Relaxed surfaces of Na5Ti4Hf3Te14 (R-3m)

Miller indices refer to the conventional cell with roughly a = 4.0 Å, c = 155.0 Å. A slab's termination, or an adsorbate's site, needn't be the most stable one. Unless it was free, the lattice is the bulk crystal's, which may come from another functional.

A (0001) slab (3 Hf, 5 Na, 14 Te and 4 Ti atoms, net moment 4.1 μB), relaxed in r2SCAN with the first 20 atoms held:
26
Lattice="4.0504 0 0 -2.0252 3.5078 0 0 0 63.4124" pbc="T T F"
Te 0 0 14.431
Hf 2.025 1.169 16.111
Te 0 2.339 17.888
Na 0 0 20.099
Te 2.025 1.169 22.204
Ti 0 2.339 23.828
Te 0 0 25.442
Na 2.025 1.169 27.619
Te 0 2.339 29.771
Ti 0 0 31.39
Te 2.025 1.169 33.007
Na 0 2.339 35.172
Te 0 0 37.336
Ti 2.025 1.169 38.953
Te 0 2.339 40.572
Na 0 0 42.724
Te 2.025 1.169 44.901
Ti 0 2.339 46.515
Te 0 0 48.139
Na 2.025 1.169 50.244
Te 0 0 7.5
Hf 2.025 1.169 9.214
Te 0 2.339 10.934
Te 0 2.339 52.461
Hf 0 0 54.233
Te 2.025 1.169 55.915
